Relaxed surfaces of Ta7Hf9N24 (R-3)

Miller indices refer to the conventional cell with roughly a = 14.0 Å, c = 8.6 Å. A slab's termination, or an adsorbate's site, needn't be the most stable one. Unless it was free, the lattice is the bulk crystal's, which may come from another functional.

A (40-41) slab (27 Hf, 72 N and 21 Ta atoms), relaxed in RPBE:
120
Lattice="14.1346 0 0 7.0673 12.3641 0 0 0 22.9324" pbc="T T F"
N 15.992 9.205 7.545
N 5.256 9.089 7.575
N 17.487 12.262 7.57
N 13.977 0.127 7.757
N 14.073 12.187 7.89
N 3.824 0.064 7.961
N 15.86 3.037 8.023
N 3.882 6.059 8.039
N 6.858 6.196 8.034
N 12.484 9.434 7.964
N 12.585 2.891 8.098
N 5.059 3.079 8.079
Hf 17.679 10.229 8.265
Hf 1.761 0.741 8.388
Hf 6.74 10.466 8.404
Ta 5.471 1.046 8.463
Ta 3.386 4.158 8.5
Hf 16.269 7.386 8.504
Ta 8.823 0.496 8.57
Hf 12.134 0.842 8.59
Ta 5.405 7.412 8.628
Hf 14.338 10.037 8.581
Hf 10.721 10.311 8.626
Ta 14.112 3.944 8.735
Hf 6.997 4.111 8.657
N 9.182 4.899 8.815
N 10.132 8.12 8.771
N 12.596 5.402 8.907
Hf 12.327 7.494 8.852
Ta 10.901 3.865 8.97
Ta 8.552 6.985 8.985
N 8.717 10.97 9.148
N 7.495 2.082 9.16
N 10.2 2.019 9.3
N 15.665 5.413 9.339
N 14.378 7.905 9.351
N 7.194 8.514 9.437
N 19.329 11.134 9.549
N 17.642 8.367 9.701
N 16.07 11.293 9.74
N 5.18 0.863 10.428
N 1.827 1.124 10.432
N 3.577 3.944 10.465
N 14.017 3.737 10.694
N 6.86 4.362 10.675
N 10.994 10.221 10.734
N 12.499 1.236 10.794
N 10.987 4.113 10.922
N 5.512 6.903 10.877
N 12.103 7.301 10.941
N 13.812 10.255 10.886
N 8.756 6.904 10.978
Hf 6.886 2.189 11.234
Ta 15.873 4.853 11.226
Hf 9.053 11.406 11.191
Ta 12.702 5.345 11.268
Hf 8.888 4.709 11.385
Ta 10.24 8.364 11.376
Hf 3.534 1.989 11.466
Hf 10.601 1.989 11.466
Ta 7.067 8.171 11.466
Hf 14.135 8.171 11.466
Hf 19.381 11.634 11.548
Ta 18.029 7.978 11.556
Hf 14.316 1.789 11.699
Hf 5.082 4.937 11.741
Ta 15.567 10.997 11.664
Ta 12.396 11.489 11.706
N 14.457 6.087 12.046
N 16.166 9.041 11.991
N 19.514 9.438 11.954
N 17.282 12.23 12.01
N 8.703 2.743 12.138
N 8.622 9.439 12.055
N 7.185 0.241 12.238
N 17.275 6.121 12.198
N 7.275 11.981 12.258
N 3.49 0.035 12.468
N 5.24 2.854 12.501
N 1.887 3.115 12.505
N 12.199 5.05 13.192
N 10.627 7.975 13.231
N 8.94 5.208 13.383
N 6.94 7.829 13.496
N 11.001 1.96 13.632
N 13.891 8.437 13.581
N 12.604 10.929 13.593
N 13.707 1.896 13.772
N 5.418 5.373 13.784
Ta 5.582 9.357 13.948
Ta 10.301 0.113 13.962
N 15.674 10.94 14.025
Hf 15.942 8.848 14.081
N 19.087 11.443 14.117
Ta 7.09 0.034 14.197
N 18.137 8.223 14.162
Hf 9.068 3.137 14.343
Hf 17.548 6.032 14.306
Ta 8.73 8.931 14.304
Hf 7.137 12.231 14.275
Ta 12.379 3.482 14.363
Hf 13.931 6.305 14.351
Hf 12 8.956 14.429
Ta 10.749 12.184 14.432
Ta 15.731 2.933 14.47
Hf 5.306 3.237 14.544
Hf 7.394 5.877 14.528
Hf 10.59 6.114 14.667
N 8.617 1.088 14.835
N 2.008 0.9 14.853
N 5.342 0.941 14.909
N 7.277 10.147 14.899
N 10.253 10.283 14.893
N 3.244 3.914 14.971
N 14.196 4.155 15.043
N 15.785 6.908 14.969
N 7.225 3.851 15.175
N 10.782 4.081 15.363
N 12.277 7.138 15.387
N 8.879 7.254 15.357

A (40-41) slab with O added as an adsorbate (27 Hf, 72 N, 1 O and 21 Ta atoms), relaxed in RPBE with the first 62 atoms held:
121
Lattice="14.1346 0 0 7.0673 12.3641 0 0 0 22.9324" pbc="T T F"
N 5.256 9.089 6.325
N 15.992 9.205 6.295
N 17.487 12.262 6.32
N 13.977 0.127 6.507
N 14.073 12.187 6.64
N 3.824 0.064 6.711
N 12.484 9.434 6.714
N 12.585 2.891 6.848
N 15.86 3.037 6.773
N 5.059 3.079 6.829
N 3.882 6.059 6.789
N 6.858 6.196 6.784
Hf 17.679 10.229 7.015
Hf 1.761 0.741 7.138
Ta 5.471 1.046 7.213
Hf 6.74 10.466 7.154
Ta 8.823 0.496 7.32
Hf 12.134 0.842 7.34
Ta 3.386 4.158 7.25
Hf 16.269 7.386 7.254
Hf 14.338 10.037 7.331
Hf 6.997 4.111 7.407
Ta 5.405 7.412 7.378
Hf 10.721 10.311 7.376
Ta 14.112 3.944 7.485
N 10.132 8.12 7.521
N 9.182 4.899 7.565
Hf 12.327 7.494 7.602
Ta 10.901 3.865 7.72
N 12.596 5.402 7.657
Ta 8.552 6.985 7.735
N 7.495 2.082 7.91
N 8.717 10.97 7.898
N 10.2 2.019 8.05
N 15.665 5.413 8.089
N 14.378 7.905 8.101
N 7.194 8.514 8.187
N 19.329 11.134 8.299
N 17.642 8.367 8.451
N 16.07 11.293 8.49
N 5.18 0.863 9.178
N 1.827 1.124 9.182
N 3.577 3.944 9.215
N 14.017 3.737 9.444
N 6.86 4.362 9.425
N 12.499 1.236 9.544
N 10.994 10.221 9.484
N 5.512 6.903 9.627
N 13.812 10.255 9.636
N 10.987 4.113 9.672
N 8.756 6.904 9.728
N 12.103 7.301 9.691
Hf 9.053 11.406 9.941
Hf 6.886 2.189 9.984
Ta 15.873 4.853 9.976
Ta 12.702 5.345 10.018
Hf 8.888 4.709 10.135
Ta 10.24 8.364 10.126
Hf 3.534 1.989 10.216
Hf 10.601 1.989 10.216
Ta 7.067 8.171 10.216
Hf 14.135 8.171 10.216
Ta 18.017 8.001 10.32
Ta 15.548 11.035 10.31
Hf 19.398 11.628 10.326
Hf 14.323 1.797 10.45
Hf 5.081 4.946 10.487
Ta 12.397 11.503 10.457
N 19.52 9.436 10.711
N 14.46 6.088 10.779
N 16.188 9.171 10.845
N 8.623 9.44 10.798
N 8.71 2.737 10.887
N 17.269 6.145 10.941
N 17.259 12.212 10.881
N 7.201 0.195 11.003
N 7.283 11.987 10.996
N 3.483 0.042 11.218
N 5.246 2.851 11.253
N 1.896 3.121 11.254
N 12.21 5.062 11.948
N 10.633 7.99 11.986
N 8.946 5.2 12.132
N 6.96 7.827 12.246
N 13.852 8.399 12.299
N 11.072 1.994 12.394
N 12.568 10.958 12.351
N 13.726 1.914 12.523
N 5.419 5.375 12.526
Ta 5.603 9.349 12.709
Ta 10.421 0.192 12.778
N 19.206 11.456 12.821
N 18.175 8.202 12.927
Ta 6.972 0.076 13.026
Hf 17.555 6.067 13.05
Ta 8.739 8.915 13.048
Hf 15.912 8.865 12.975
Hf 7.146 12.214 13.019
Hf 9.049 3.142 13.095
Ta 12.399 3.509 13.134
Hf 13.927 6.329 13.096
Ta 15.749 2.947 13.227
Hf 12.023 8.957 13.194
Ta 10.727 12.199 13.189
Hf 5.303 3.278 13.292
Hf 7.4 5.87 13.275
Hf 10.593 6.119 13.422
N 8.637 1.013 13.475
N 15.081 10.74 13.538
N 2.012 0.922 13.621
N 10.25 10.296 13.639
N 5.284 0.99 13.71
N 3.248 3.937 13.726
N 15.787 6.924 13.733
N 7.314 10.14 13.662
N 14.217 4.163 13.803
O 16.538 10.797 13.79
N 7.239 3.842 13.928
N 10.777 4.083 14.113
N 12.277 7.135 14.149
N 8.882 7.244 14.111

A (40-41) slab with O added as an adsorbate (27 Hf, 72 N, 1 O and 21 Ta atoms), relaxed in RPBE with the first 62 atoms held:
121
Lattice="14.1346 0 0 7.0673 12.3641 0 0 0 22.9324" pbc="T T F"
N 5.256 9.089 6.325
N 15.992 9.205 6.295
N 17.487 12.262 6.32
N 13.977 0.127 6.507
N 14.073 12.187 6.64
N 3.824 0.064 6.711
N 12.484 9.434 6.714
N 12.585 2.891 6.848
N 15.86 3.037 6.773
N 5.059 3.079 6.829
N 3.882 6.059 6.789
N 6.858 6.196 6.784
Hf 17.679 10.229 7.015
Hf 1.761 0.741 7.138
Ta 5.471 1.046 7.213
Hf 6.74 10.466 7.154
Ta 8.823 0.496 7.32
Hf 12.134 0.842 7.34
Ta 3.386 4.158 7.25
Hf 16.269 7.386 7.254
Hf 14.338 10.037 7.331
Hf 6.997 4.111 7.407
Ta 5.405 7.412 7.378
Hf 10.721 10.311 7.376
Ta 14.112 3.944 7.485
N 10.132 8.12 7.521
N 9.182 4.899 7.565
Hf 12.327 7.494 7.602
Ta 10.901 3.865 7.72
N 12.596 5.402 7.657
Ta 8.552 6.985 7.735
N 7.495 2.082 7.91
N 8.717 10.97 7.898
N 10.2 2.019 8.05
N 15.665 5.413 8.089
N 14.378 7.905 8.101
N 7.194 8.514 8.187
N 19.329 11.134 8.299
N 17.642 8.367 8.451
N 16.07 11.293 8.49
N 5.18 0.863 9.178
N 1.827 1.124 9.182
N 3.577 3.944 9.215
N 14.017 3.737 9.444
N 6.86 4.362 9.425
N 12.499 1.236 9.544
N 10.994 10.221 9.484
N 5.512 6.903 9.627
N 13.812 10.255 9.636
N 10.987 4.113 9.672
N 8.756 6.904 9.728
N 12.103 7.301 9.691
Hf 9.053 11.406 9.941
Hf 6.886 2.189 9.984
Ta 15.873 4.853 9.976
Ta 12.702 5.345 10.018
Hf 8.888 4.709 10.135
Ta 10.24 8.364 10.126
Hf 3.534 1.989 10.216
Hf 10.601 1.989 10.216
Ta 7.067 8.171 10.216
Hf 14.135 8.171 10.216
Hf 14.397 1.767 10.293
Ta 18.005 7.995 10.299
Ta 12.445 11.529 10.327
Hf 19.372 11.628 10.308
Ta 15.544 11.07 10.396
Hf 5.08 4.955 10.49
N 19.5 9.425 10.7
N 14.458 6.086 10.788
N 16.152 9.077 10.789
N 8.588 9.476 10.771
N 17.302 12.238 10.797
N 8.736 2.734 10.954
N 17.27 6.126 10.951
N 7.147 0.122 11.072
N 7.257 12.086 11.075
N 3.4 0.107 11.217
N 5.238 2.843 11.248
N 1.795 3.057 11.296
N 12.19 5.123 11.954
N 10.615 8.086 12.003
N 8.915 5.262 12.128
N 11.85 2.008 12.158
N 6.952 7.815 12.232
N 12.316 10.896 12.195
N 13.862 8.446 12.325
N 5.423 5.356 12.533
Ta 5.585 9.295 12.695
N 12.905 1.714 12.849
N 19.139 11.338 12.837
Ta 17.295 12.102 12.795
N 18.112 8.223 12.945
Hf 15.881 8.856 12.885
Ta 8.785 8.957 13.022
N 15.691 10.994 12.999
Hf 17.557 6.102 13.059
Hf 13.925 6.395 13.074
Hf 7.076 12.103 13.105
Hf 9.022 3.277 13.16
Ta 13.631 11.832 13.22
Ta 10.585 12.234 13.168
Ta 15.846 3.03 13.299
Hf 5.34 3.275 13.278
Ta 12.338 3.711 13.297
Hf 7.38 5.926 13.279
Hf 10.565 6.277 13.381
Hf 12.16 9.072 13.462
N 1.814 0.993 13.603
N 9.855 1.4 13.56
N 7.249 10.127 13.648
N 5.232 0.887 13.699
N 15.788 6.922 13.727
N 10.141 10.372 13.666
N 3.32 3.96 13.781
N 14.272 4.135 13.773
N 7.238 3.837 13.966
N 8.866 7.321 14.118
N 10.714 4.246 14.17
N 12.293 7.133 14.173
O 13.335 10.474 14.524

A (40-41) slab (27 Hf, 72 N and 21 Ta atoms), relaxed in RPBE with the first 62 atoms held:
120
Lattice="14.1346 0 0 7.0673 12.3641 0 0 0 22.9324" pbc="T T F"
N 5.256 9.089 6.325
N 15.992 9.205 6.295
N 17.487 12.262 6.32
N 13.977 0.127 6.507
N 14.073 12.187 6.64
N 3.824 0.064 6.711
N 12.484 9.434 6.714
N 12.585 2.891 6.848
N 15.86 3.037 6.773
N 5.059 3.079 6.829
N 3.882 6.059 6.789
N 6.858 6.196 6.784
Hf 17.679 10.229 7.015
Hf 1.761 0.741 7.138
Ta 5.471 1.046 7.213
Hf 6.74 10.466 7.154
Ta 8.823 0.496 7.32
Hf 12.134 0.842 7.34
Ta 3.386 4.158 7.25
Hf 16.269 7.386 7.254
Hf 14.338 10.037 7.331
Hf 6.997 4.111 7.407
Ta 5.405 7.412 7.378
Hf 10.721 10.311 7.376
Ta 14.112 3.944 7.485
N 10.132 8.12 7.521
N 9.182 4.899 7.565
Hf 12.327 7.494 7.602
Ta 10.901 3.865 7.72
N 12.596 5.402 7.657
Ta 8.552 6.985 7.735
N 7.495 2.082 7.91
N 8.717 10.97 7.898
N 10.2 2.019 8.05
N 15.665 5.413 8.089
N 14.378 7.905 8.101
N 7.194 8.514 8.187
N 19.329 11.134 8.299
N 17.642 8.367 8.451
N 16.07 11.293 8.49
N 5.18 0.863 9.178
N 1.827 1.124 9.182
N 3.577 3.944 9.215
N 14.017 3.737 9.444
N 6.86 4.362 9.425
N 12.499 1.236 9.544
N 10.994 10.221 9.484
N 5.512 6.903 9.627
N 13.812 10.255 9.636
N 10.987 4.113 9.672
N 8.756 6.904 9.728
N 12.103 7.301 9.691
Hf 9.053 11.406 9.941
Hf 6.886 2.189 9.984
Ta 15.873 4.853 9.976
Ta 12.702 5.345 10.018
Hf 8.888 4.709 10.135
Ta 10.24 8.364 10.126
Hf 3.534 1.989 10.216
Hf 10.601 1.989 10.216
Ta 7.067 8.171 10.216
Hf 14.135 8.171 10.216
Ta 18.032 7.975 10.293
Ta 15.561 10.986 10.346
Hf 19.379 11.631 10.289
Hf 14.326 1.776 10.38
Hf 5.082 4.939 10.487
Ta 12.397 11.497 10.462
N 16.162 9.07 10.75
N 19.508 9.438 10.705
N 14.455 6.084 10.801
N 8.619 9.447 10.799
N 17.274 12.216 10.806
N 8.746 2.737 10.942
N 17.268 6.128 10.944
N 7.197 0.233 10.995
N 7.268 12.003 11.023
N 3.484 0.044 11.223
N 5.242 2.856 11.254
N 1.833 3.078 11.29
N 12.185 5.096 11.956
N 10.619 8.002 11.993
N 8.903 5.249 12.131
N 6.95 7.856 12.25
N 11.55 1.847 12.279
N 13.886 8.424 12.325
N 12.604 10.982 12.368
N 13.032 1.685 12.499
N 5.419 5.382 12.518
Ta 5.563 9.349 12.696
Ta 17.255 12.234 12.75
Hf 15.916 8.814 12.844
N 18.126 8.207 12.907
N 15.705 10.924 12.947
N 19.043 11.359 12.92
Ta 7.066 0.075 12.957
Hf 17.558 6.072 13.049
Ta 8.729 8.953 13.044
Hf 13.923 6.349 13.096
Hf 7.093 12.198 13.055
Hf 8.959 3.243 13.159
Ta 12.34 3.563 13.167
Hf 12.01 8.968 13.182
Ta 10.779 12.192 13.166
Ta 1.719 2.995 13.28
Hf 5.338 3.293 13.294
Hf 7.375 5.939 13.273
N 8.714 1.129 13.448
Hf 10.566 6.17 13.42
N 1.909 0.947 13.536
N 7.267 10.178 13.636
N 10.255 10.332 13.639
N 5.379 0.988 13.668
N 14.241 4.062 13.749
N 15.788 6.898 13.736
N 3.316 3.951 13.785
N 7.226 3.915 13.991
N 10.705 4.09 14.115
N 12.259 7.153 14.148
N 8.871 7.305 14.12
